Relaxed structures: In5Sb3S3

In In5Sb3S3, a fraction x of the Sb atoms was replaced by P. Every composition used one cell of 11 atoms with 3 of these sites, and the atoms and the lattice relaxed.

In5Sb3S3 (Pmm2), relaxed in HSE06 (VASP):
{"group": "Pmm2", "cell": {"a": 4.392, "b": 13.122, "c": 6.364}, "sites": [["In", "1a", 0, 0, 0.9875], ["In", "2g", 0, 0.3488, 0.0461], ["In", "2h", 0.5, 0.1824, 0.4932], ["S", "1b", 0, 0.5, 0.8354], ["S", "2h", 0.5, 0.3375, 0.2642], ["Sb", "1c", 0.5, 0, 0.2573], ["Sb", "2g", 0, 0.1836, 0.7614]]}

In5Sb2PS3 (Pmm2), relaxed in PBEsol (VASP):
{"group": "Pmm2", "cell": {"a": 4.269, "b": 12.928, "c": 6.15}, "sites": [["In", "1a", 0, 0, 0.0184], ["In", "2g", 0, 0.3484, 0.0424], ["In", "2h", 0.5, 0.1649, 0.4805], ["P", "1c", 0.5, 0, 0.2516], ["S", "1b", 0, 0.5, 0.8194], ["S", "2h", 0.5, 0.3329, 0.2746], ["Sb", "2g", 0, 0.1772, 0.7627]]}

In5Sb2PS3 (Pmm2), relaxed in r2SCAN (VASP):
{"group": "Pmm2", "cell": {"a": 4.297, "b": 12.99, "c": 6.181}, "sites": [["In", "1a", 0, 0, 0.0201], ["In", "2g", 0, 0.3482, 0.0414], ["In", "2h", 0.5, 0.165, 0.482], ["P", "1c", 0.5, 0, 0.253], ["S", "1b", 0, 0.5, 0.821], ["S", "2h", 0.5, 0.3315, 0.2716], ["Sb", "2g", 0, 0.1768, 0.7629]]}

In5SbP2S3 (Pmm2), relaxed in PBEsol (VASP):
{"group": "Pmm2", "cell": {"a": 4.155, "b": 12.317, "c": 5.996}, "sites": [["In", "1a", 0, 0, 0.9674], ["In", "2g", 0, 0.3461, 0.0291], ["In", "2h", 0.5, 0.1895, 0.5226], ["P", "2g", 0, 0.1821, 0.7667], ["S", "1b", 0, 0.5, 0.7822], ["S", "2h", 0.5, 0.3527, 0.2777], ["Sb", "1c", 0.5, 0, 0.2681]]}

In5SbP2S3 (Pmm2), relaxed in r2SCAN (VASP):
{"group": "Pmm2", "cell": {"a": 4.19, "b": 12.393, "c": 6.026}, "sites": [["In", "1a", 0, 0, 0.9706], ["In", "2g", 0, 0.3451, 0.0282], ["In", "2h", 0.5, 0.188, 0.5241], ["P", "2g", 0, 0.1815, 0.7662], ["S", "1b", 0, 0.5, 0.7871], ["S", "2h", 0.5, 0.3488, 0.2741], ["Sb", "1c", 0.5, 0, 0.267]]}

In5P3S3 (Pmm2), relaxed in PBEsol (VASP):
{"group": "Pmm2", "cell": {"a": 4.077, "b": 12.195, "c": 5.803}, "sites": [["In", "1a", 0, 0, 0.0079], ["In", "2g", 0, 0.3446, 0.0208], ["In", "2h", 0.5, 0.1717, 0.5124], ["P", "1c", 0.5, 0, 0.2651], ["P", "2g", 0, 0.1737, 0.7687], ["S", "1b", 0, 0.5, 0.7678], ["S", "2h", 0.5, 0.3449, 0.2827]]}
